Relaxed structures: P-3m1 Ge2As2Te5(0001) on P-3m1 La2O3(0001)

1 cell of Ge2As2Te5(0001) on 1 of La2O3(0001), with [2-1-10] along [11-20]; the film is strained by −4.5% and −4.5% in the plane and +4.7% along its normal. The learned potential PET-MAD placed the film on the substrate, for up to three pairs of terminations. DFT then relaxed up to 6 Å on each side of the interface, with the rest of the substrate held and the rest of the film rigid, and the same atoms of each slab alone.

The interface (4 As, 4 Ge, 6 La, 9 O and 10 Te atoms), relaxed in r2SCAN+rVV10:
33
Lattice="3.9241 0 0 -1.9621 3.3984 0 0 0 64.8" pbc="T T F"
O -0.001 2.262 6.855
La 1.959 1.127 7.483
O 0.003 0.007 9.018
La -0.003 2.263 10.512
O 1.964 1.134 11.185
O 0 2.266 12.951
La 1.962 1.133 13.609
O 0 0 15.1
La 0 2.266 16.59
O 1.962 1.133 17.249
O 0.001 2.266 19.03
La 1.962 1.132 19.687
O 0.003 0.003 21.163
La 0.001 2.268 22.66
O 1.964 1.135 23.241
Te 0.005 0.022 26.012
As 1.956 1.154 27.624
Te 0.009 2.287 29.537
Ge -0.005 0.023 31.318
Te 1.955 1.165 33.164
Ge -0.004 2.29 35.012
Te -0.007 0.032 36.784
As 1.961 1.157 38.728
Te -0.006 2.298 40.354
Te -0.006 0.029 43.655
As 1.958 1.156 45.281
Te -0.007 2.296 47.226
Ge -0.005 0.023 48.997
Te 1.955 1.165 50.844
Ge -0.004 2.29 52.691
Te -0.003 0.033 54.463
As 1.963 1.159 56.364
Te -0.004 2.299 58.015

The strained slab of P-3m1 Ge2As2Te5(0001) alone (4 As, 4 Ge and 10 Te atoms), relaxed in r2SCAN+rVV10:
18
Lattice="3.9241 0 0 -1.9621 3.3984 0 0 0 46.08" pbc="T T F"
Te 0.008 0.025 7.049
As 1.962 1.156 8.657
Te 0.015 2.286 10.576
Ge 0.004 0.021 12.354
Te 1.964 1.162 14.201
Ge 0.005 2.287 16.049
Te 0.002 0.029 17.821
As 1.969 1.155 19.764
Te 0.002 2.295 21.39
Te 0.003 0.026 24.691
As 1.967 1.153 26.318
Te 0.002 2.293 28.262
Ge 0.004 0.021 30.034
Te 1.964 1.162 31.88
Ge 0.005 2.287 33.728
Te 0.006 0.03 35.499
As 1.972 1.157 37.4
Te 0.005 2.297 39.052
